Relaxed structures: I-42m Zr3GeO8(001) on Fm-3m NdN(100)

1 cell of Zr3GeO8(001) on 2 of NdN(100), with [100] along [001]; the film is strained by +2.7% and +2.7% in the plane and −1.5% along its normal. The learned potential PET-MAD placed the film on the substrate, for up to three pairs of terminations. DFT then relaxed up to 6 Å on each side of the interface, with the rest of the substrate held and the rest of the film rigid, and the same atoms of each slab alone.

The interface (4 Ge, 18 N, 18 Nd, 32 O and 12 Zr atoms), relaxed in r2SCAN+rVV10:
84
Lattice="3.6376 3.6376 0 -3.6376 3.6376 0 0 0 56" pbc="T T F"
Nd 0.001 0.001 6.719
Nd 0.001 3.639 6.719
N -1.821 5.45 6.837
N 1.816 5.45 6.837
N -0.002 0.002 9.213
N -0.002 3.64 9.213
Nd -1.817 1.819 9.314
Nd -1.817 5.456 9.314
Nd 0 0 11.975
N -1.819 1.819 11.975
N 1.819 1.819 11.975
Nd 0 3.638 11.975
N 0 0 14.547
Nd -1.819 1.819 14.547
Nd 1.819 1.819 14.547
N 0 3.638 14.547
Nd 0 0 17.12
N -1.819 1.819 17.12
N 1.819 1.819 17.12
Nd 0 3.638 17.12
N 0 0 19.692
Nd -1.819 1.819 19.692
Nd 1.819 1.819 19.692
N 0 3.638 19.692
Nd 0 0 22.264
N -1.819 1.819 22.264
N 1.819 1.819 22.264
Nd 0 3.638 22.264
Nd 1.809 1.815 24.844
N -0.009 3.625 24.849
Nd 1.812 5.452 24.83
N 3.63 3.634 24.867
N -1.799 5.431 27.244
N 1.812 5.447 27.308
Nd -0.025 3.634 27.359
Nd 3.627 3.629 27.375
O -1.806 3.584 29.107
O 1.752 3.646 29.057
Ge 1.803 5.433 29.359
Zr 1.814 1.825 29.915
O -0.272 1.681 30.347
O 0.256 5.419 30.39
O 1.792 3.325 31.584
O -1.812 4.188 31.596
Zr -0.088 0.386 32.339
Zr 0.047 4.076 32.418
O -0.332 2.2 33.249
O 0.504 5.889 33.246
O 1.919 3.807 34.068
O -1.604 4.338 34.108
Zr -1.691 2.26 34.963
Ge 1.946 2.261 34.963
O 0.407 2.242 35.889
O -0.154 5.91 35.889
O -1.689 3.672 36.605
O 1.943 4.481 36.605
Zr 0.128 0.443 37.539
Zr 0.128 4.081 37.536
O 0.53 2.265 38.471
O -0.28 5.895 38.47
O -1.711 3.799 39.188
O 1.959 4.361 39.187
Ge -1.692 2.261 40.113
Zr 1.947 2.26 40.112
O -0.154 2.273 41.038
O 0.407 5.88 41.038
O 1.949 3.672 41.754
O -1.694 4.481 41.754
Zr 0.128 0.443 42.686
Zr 0.128 4.081 42.688
O -0.28 2.258 43.619
O 0.53 5.903 43.62
O 1.934 3.819 44.356
O -1.688 4.342 44.353
Ge 1.943 2.261 45.248
Zr -1.693 2.263 45.28
O 0.397 2.254 46.14
O -0.148 5.902 46.139
O -1.691 3.707 46.98
O 1.944 4.461 46.981
Zr 0.127 0.454 47.828
Zr 0.125 4.093 47.831
O 0.242 2.271 48.752
O 0.011 5.91 48.753

The strained slab of I-42m Zr3GeO8(001) alone (4 Ge, 32 O and 12 Zr atoms), relaxed in r2SCAN+rVV10:
48
Lattice="3.6376 3.6376 0 -3.6376 3.6376 0 0 0 33.6" pbc="T T F"
O -1.988 3.32 6.938
O 1.621 3.596 6.911
Ge 1.641 5.28 7.566
Zr 1.638 1.677 7.837
O -0.419 1.572 8.482
O 0.078 5.265 8.515
O 1.641 3.115 9.495
O -1.974 4.006 9.494
Zr 3.416 3.756 10.303
Zr -0.129 3.812 10.359
O -0.476 1.935 11.222
O 0.362 5.609 11.217
O 1.783 3.519 12.009
O -1.771 4.064 12.032
Zr -1.839 1.976 12.91
Ge 1.797 1.977 12.91
O 0.258 1.958 13.835
O -0.303 5.626 13.836
O -1.837 3.388 14.552
O 1.794 4.197 14.552
Zr -0.021 0.159 15.486
Zr -0.021 3.797 15.483
O 0.381 1.981 16.418
O -0.429 5.611 16.417
O -1.86 3.515 17.135
O 1.81 4.077 17.134
Ge -1.841 1.977 18.06
Zr 1.798 1.976 18.059
O -0.303 1.989 18.985
O 0.258 5.596 18.985
O 1.8 3.388 19.701
O -1.843 4.197 19.701
Zr -0.021 0.159 20.633
Zr -0.021 3.797 20.635
O -0.429 1.974 21.566
O 0.381 5.619 21.567
O 1.786 3.535 22.303
O -1.837 4.058 22.3
Zr -1.842 1.979 23.227
Ge 1.794 1.977 23.195
O 0.248 1.97 24.087
O -0.297 5.618 24.086
O -1.84 3.423 24.927
O 1.795 4.177 24.928
Zr -0.022 0.17 25.775
Zr -0.024 3.809 25.778
O 0.093 1.987 26.699
O -0.138 5.625 26.7

The interface (4 Ge, 18 N, 18 Nd, 32 O and 12 Zr atoms), relaxed in r2SCAN+rVV10:
84
Lattice="3.6376 3.6376 0 -3.6376 3.6376 0 0 0 56" pbc="T T F"
Nd 0.001 0.001 6.718
Nd 0.001 3.639 6.718
N -1.821 5.45 6.837
N 1.816 5.45 6.837
N -0.002 0.002 9.212
N -0.002 3.64 9.212
Nd -1.817 1.819 9.314
Nd -1.817 5.456 9.314
Nd 0 0 11.975
N -1.819 1.819 11.975
N 1.819 1.819 11.975
Nd 0 3.638 11.975
N 0 0 14.547
Nd -1.819 1.819 14.547
Nd 1.819 1.819 14.547
N 0 3.638 14.547
Nd 0 0 17.119
N -1.819 1.819 17.119
N 1.819 1.819 17.119
Nd 0 3.638 17.119
N 0 0 19.691
Nd -1.819 1.819 19.691
Nd 1.819 1.819 19.691
N 0 3.638 19.691
Nd 0 0 22.264
N -1.819 1.819 22.264
N 1.819 1.819 22.264
Nd 0 3.638 22.264
Nd -1.828 1.855 24.826
Nd 1.822 1.852 24.816
N -3.618 3.649 24.812
N -0.011 3.612 24.854
N 1.749 5.287 27.191
Nd 0.006 3.693 27.344
Nd -0.021 0.11 27.381
N -1.706 5.379 27.511
O -0.067 2.062 29.162
O 0.098 6.257 29.42
Zr 1.829 1.978 29.891
Zr -1.784 2.022 30.204
O 1.502 3.762 30.858
O -1.266 3.924 30.884
O 0.055 1.702 31.718
O 0.375 5.882 31.912
Zr 0.153 3.835 32.633
Ge 0.174 0.203 32.677
O 2.244 3.759 33.536
O -1.909 3.914 33.561
O 0.14 2.399 34.28
O 0.177 5.204 34.34
Zr -1.659 1.998 35.225
Zr 1.979 1.998 35.227
O -2.067 3.812 36.158
O 2.381 3.82 36.159
O 0.172 2.278 36.875
O 0.14 5.354 36.876
Zr 0.16 0.177 37.8
Ge 0.159 3.815 37.801
O -1.379 3.797 38.726
O 1.697 3.827 38.726
O 0.162 1.589 39.442
O 0.156 6.036 39.442
Zr -1.659 1.998 40.377
Zr 1.979 1.998 40.374
O -1.257 3.82 41.308
O 1.571 3.812 41.307
O 0.139 1.716 42.025
O 0.172 5.915 42.024
Zr 0.16 3.815 42.949
Ge 0.159 0.178 42.95
O -1.941 3.827 43.875
O 2.258 3.797 43.875
O 0.13 2.44 44.639
O 0.144 5.227 44.638
Zr 1.983 2.018 45.524
Zr -1.677 2.1 45.547
O -2.33 3.88 46.374
O 2.173 3.869 46.392
O -0.234 2.299 47.379
O -0.206 5.448 47.364
Zr -0.134 0.24 48.027
Ge -0.17 3.877 48.307
O 1.501 3.872 48.946
O -1.855 3.886 48.962

The strained slab of I-42m Zr3GeO8(001) alone (4 Ge, 32 O and 12 Zr atoms), relaxed in r2SCAN+rVV10:
48
Lattice="3.6376 3.6376 0 -3.6376 3.6376 0 0 0 33.6" pbc="T T F"
O 0.016 1.763 6.914
O 0.016 5.657 6.914
Zr -1.802 1.891 7.826
Zr 1.835 1.891 7.825
O -1.424 3.71 8.671
O 1.456 3.709 8.671
O 0.015 1.622 9.518
O 0.018 5.797 9.518
Ge 0.017 0.072 10.403
Zr 0.017 3.71 10.377
O -2.067 3.712 11.296
O 2.101 3.707 11.296
O 0.015 2.304 12.042
O 0.018 5.117 12.043
Zr -1.802 1.894 12.96
Zr 1.836 1.894 12.963
O -2.21 3.708 13.893
O 2.238 3.715 13.894
O 0.029 2.174 14.61
O -0.003 5.25 14.611
Zr 0.017 0.073 15.535
Ge 0.016 3.711 15.536
O -1.522 3.693 16.461
O 1.554 3.723 16.461
O 0.019 1.485 17.177
O 0.014 5.932 17.177
Zr -1.802 1.893 18.112
Zr 1.836 1.894 18.109
O -1.4 3.715 19.044
O 1.428 3.708 19.042
O -0.003 1.612 19.76
O 0.029 5.811 19.759
Ge 0.016 0.074 20.685
Zr 0.017 3.711 20.684
O -2.084 3.723 21.61
O 2.115 3.693 21.61
O -0.012 2.336 22.374
O 0.001 5.123 22.373
Zr 1.84 1.913 23.259
Zr -1.82 1.996 23.282
O -2.473 3.775 24.109
O 2.03 3.765 24.127
O -0.377 2.195 25.114
O -0.348 5.344 25.099
Zr 3.361 3.774 25.762
Ge -0.313 3.773 26.042
O -1.998 3.781 26.698
O 1.358 3.767 26.681
